Relaxed surfaces of Nb14S32Pd7Mo8Se8 (R3m)

Miller indices refer to the conventional cell with roughly a = 6.7 Å, c = 99.9 Å. A slab's termination, or an adsorbate's site, needn't be the most stable one. Unless it was free, the lattice is the bulk crystal's, which may come from another functional.

A (0001) slab (8 Mo, 14 Nb, 7 Pd, 32 S and 8 Se atoms, net moment 2.8 μB), relaxed in r2SCAN with the first 48 atoms held:
69
Lattice="6.6735 0 0 -3.3368 5.7794 0 0 0 45.8407" pbc="T T F"
Pd 3.337 0.145 12.861
Pd 1.795 2.817 12.861
Pd 4.879 2.817 12.861
S 0 3.853 14.221
S 1.607 0.927 14.336
S 5.067 0.927 14.336
S 3.337 3.924 14.336
Nb -1.647 2.902 15.844
Nb 1.648 2.902 15.844
Nb 0 5.755 15.844
Nb 0 0 15.881
S 0 3.853 17.394
S 1.679 0.969 17.454
S 4.995 0.969 17.454
S 3.337 3.841 17.454
Nb 0 0 19.054
S 0 1.93 20.64
S 3.337 1.926 20.627
S -1.665 4.814 20.64
S 1.666 4.814 20.64
Nb 0 0 22.212
Nb 3.337 0.059 22.212
Nb 1.72 2.86 22.212
Nb 4.954 2.86 22.212
S 0 1.93 23.784
S 3.337 1.926 23.797
S -1.665 4.814 23.784
S 1.666 4.814 23.784
Nb 0 0 25.37
S 1.678 0.968 26.969
S 4.996 0.968 26.969
S 3.337 3.842 26.969
S 0 3.853 27.026
Nb 0 0 28.544
Nb -1.647 2.902 28.578
Nb 1.648 2.902 28.578
Nb 0 5.755 28.578
S 1.608 0.928 30.09
S 5.066 0.928 30.09
S 3.337 3.923 30.09
S 0 3.853 30.193
Pd 3.337 0.125 31.555
Pd 1.777 2.827 31.555
Pd 4.897 2.827 31.555
S 0 0 33.817
S -1.642 2.905 33.869
S 1.643 2.905 33.869
S 0 5.749 33.869
Se -0.001 0 7.386
Se 3.336 0.003 7.397
Se 1.669 2.89 7.397
Se 5.002 2.889 7.397
Mo 1.66 0.96 9.051
Mo 5.012 0.959 9.051
Mo -0.001 3.854 9.05
Mo 3.335 3.862 9.051
S -0.001 0 10.551
S -1.666 2.892 10.553
S 1.663 2.893 10.553
S -0.001 5.776 10.553
Mo 1.65 0.952 35.334
Mo 5.024 0.952 35.335
Mo 3.337 3.874 35.334
Mo 0 3.853 35.398
Se 0 0 36.999
Se 3.337 0.1 37.036
Se 1.756 2.839 37.036
Se 4.918 2.839 37.036
Pd 0 3.853 38.361
